Relaxed structures: HgGa4As4Se

In HgGa4As4Se, every Ga atom was replaced by Al or Sc. Each began in the structure of HgGa4As4Se, and the atoms and the lattice relaxed within its symmetry.

HgGa4As4Se (R3m), relaxed in r2SCAN (VASP):
{"group": "R3m", "cell": {"a": 4.046, "c": 50.543}, "sites": [["As", "3a", 0, 0, 0.1539], ["As", "3a", 0, 0, 0.5516], ["As", "3a", 0, 0, 0.7561], ["As", "3a", 0, 0, 0.9492], ["Ga", "3a", 0, 0, 0.2025], ["Ga", "3a", 0, 0, 0.4072], ["Ga", "3a", 0, 0, 0.6003], ["Ga", "3a", 0, 0, 0.8047], ["Hg", "3a", 0, 0, 0.9996], ["Se", "3a", 0, 0, 0.3594]]}

HgAl4As4Se (R3m), relaxed in r2SCAN (VASP):
{"group": "R3m", "cell": {"a": 4.053, "c": 50.468}, "sites": [["Al", "3a", 0, 0, 0.2026], ["Al", "3a", 0, 0, 0.4068], ["Al", "3a", 0, 0, 0.6007], ["Al", "3a", 0, 0, 0.8046], ["As", "3a", 0, 0, 0.1539], ["As", "3a", 0, 0, 0.5518], ["As", "3a", 0, 0, 0.7558], ["As", "3a", 0, 0, 0.9492], ["Hg", "3a", 0, 0, 0.9996], ["Se", "3a", 0, 0, 0.3595]]}

HgAl4As4Se (R3m), relaxed in PBEsol (VASP):
{"group": "R3m", "cell": {"a": 4.056, "c": 50.313}, "sites": [["Al", "3a", 0, 0, 0.2027], ["Al", "3a", 0, 0, 0.4065], ["Al", "3a", 0, 0, 0.601], ["Al", "3a", 0, 0, 0.8045], ["As", "3a", 0, 0, 0.1537], ["As", "3a", 0, 0, 0.5519], ["As", "3a", 0, 0, 0.7555], ["As", "3a", 0, 0, 0.9495], ["Hg", "3a", 0, 0, 0], ["Se", "3a", 0, 0, 0.3589]]}

HgSc4As4Se (R3m), relaxed in r2SCAN (VASP):
{"group": "R3m", "cell": {"a": 4.34, "c": 52.571}, "sites": [["As", "3a", 0, 0, 0.0484], ["As", "3a", 0, 0, 0.2461], ["As", "3a", 0, 0, 0.4468], ["As", "3a", 0, 0, 0.8464], ["Hg", "3a", 0, 0, 0.9995], ["Sc", "3a", 0, 0, 0.1959], ["Sc", "3a", 0, 0, 0.3965], ["Sc", "3a", 0, 0, 0.5954], ["Sc", "3a", 0, 0, 0.7962], ["Se", "3a", 0, 0, 0.6444]]}

HgSc4As4Se (R3m), relaxed in PBEsol (VASP):
{"group": "R3m", "cell": {"a": 4.319, "c": 51.762}, "sites": [["As", "3a", 0, 0, 0.0486], ["As", "3a", 0, 0, 0.2463], ["As", "3a", 0, 0, 0.4471], ["As", "3a", 0, 0, 0.8466], ["Hg", "3a", 0, 0, 0.9991], ["Sc", "3a", 0, 0, 0.1957], ["Sc", "3a", 0, 0, 0.3965], ["Sc", "3a", 0, 0, 0.5952], ["Sc", "3a", 0, 0, 0.796], ["Se", "3a", 0, 0, 0.6446]]}

HgAl4As4Se (R3m), held on the lattice of HgGa4As4Se, relaxed in r2SCAN (VASP):
{"group": "R3m", "cell": {"a": 4.046, "c": 50.541}, "sites": [["Al", "3a", 0, 0, 0.2026], ["Al", "3a", 0, 0, 0.4068], ["Al", "3a", 0, 0, 0.6006], ["Al", "3a", 0, 0, 0.8046], ["As", "3a", 0, 0, 0.1539], ["As", "3a", 0, 0, 0.5518], ["As", "3a", 0, 0, 0.7559], ["As", "3a", 0, 0, 0.9492], ["Hg", "3a", 0, 0, 0.9995], ["Se", "3a", 0, 0, 0.3596]]}

HgAl4As4Se (R3m), held on the lattice of HgGa4As4Se, relaxed in PBEsol (VASP):
{"group": "R3m", "cell": {"a": 4.042, "c": 50.345}, "sites": [["Al", "3a", 0, 0, 0.2027], ["Al", "3a", 0, 0, 0.4065], ["Al", "3a", 0, 0, 0.6009], ["Al", "3a", 0, 0, 0.8045], ["As", "3a", 0, 0, 0.1538], ["As", "3a", 0, 0, 0.552], ["As", "3a", 0, 0, 0.7556], ["As", "3a", 0, 0, 0.9496], ["Hg", "3a", 0, 0, 0], ["Se", "3a", 0, 0, 0.359]]}
